Relaxed crystal structures

Na4LiBi (R3m), relaxed in r2SCAN+rVV10:
{"group": "R3m", "cell": {"a": 5.042, "c": 26.236}, "sites": [["Bi", "3a", 0, 0, 0], ["Li", "3a", 0, 0, 0.6681], ["Na", "3a", 0, 0, 0.1251], ["Na", "3a", 0, 0, 0.8722], ["Na", "3a", 0, 0, 0.2748], ["Na", "3a", 0, 0, 0.395]]}

Na5LiBi2 (R3m), relaxed in r2SCAN+rVV10:
{"group": "R3m", "cell": {"a": 5.255, "c": 25.653}, "sites": [["Bi", "3a", 0, 0, 0], ["Bi", "3a", 0, 0, 0.4955], ["Li", "3a", 0, 0, 0.1194], ["Na", "3a", 0, 0, 0.2431], ["Na", "3a", 0, 0, 0.3718], ["Na", "3a", 0, 0, 0.6235], ["Na", "3a", 0, 0, 0.7496], ["Na", "3a", 0, 0, 0.8727]]}

Na5LiBi2 (P-4m2), relaxed in r2SCAN+rVV10:
{"group": "P-4m2", "cell": {"a": 5.221, "c": 7.517}, "sites": [["Li", "1a", 0, 0, 0], ["Na", "1b", 0.5, 0.5, 0], ["Na", "1c", 0.5, 0.5, 0.5], ["Na", "1d", 0, 0, 0.5], ["Bi", "2g", 0, 0.5, 0.2387], ["Na", "2g", 0, 0.5, 0.77]]}

KNa5Bi2 (P4/mmm), relaxed in r2SCAN+rVV10:
{"group": "P4/mmm", "cell": {"a": 5.441, "c": 7.69}, "sites": [["Bi", "1a", 0, 0, 0], ["Bi", "1d", 0.5, 0.5, 0.5], ["K", "1c", 0.5, 0.5, 0], ["Na", "1b", 0, 0, 0.5], ["Na", "4i", 0, 0.5, 0.2549]]}

Na5LiBi2 (P-6m2), relaxed in r2SCAN+rVV10:
{"group": "P-6m2", "cell": {"a": 5.241, "c": 9.64}, "sites": [["Li", "1a", 0, 0, 0], ["Na", "1b", 0, 0, 0.5], ["Bi", "1c", "1/3", "2/3", 0], ["Bi", "1f", "2/3", "1/3", 0.5], ["Na", "2h", "1/3", "2/3", 0.3343], ["Na", "2i", "2/3", "1/3", 0.1651]]}

KNa5Bi2 (I41/amd), relaxed in r2SCAN+rVV10:
{"group": "I4_1/amd", "origin": 2, "cell": {"a": 7.713, "c": 15.31}, "sites": [["K", "4a", 0, 0.75, 0.125], ["Na", "4b", 0, 0.25, 0.375], ["Bi", "8e", 0, 0.25, 0.1258], ["Na", "16f", 0.258, 0, 0]]}
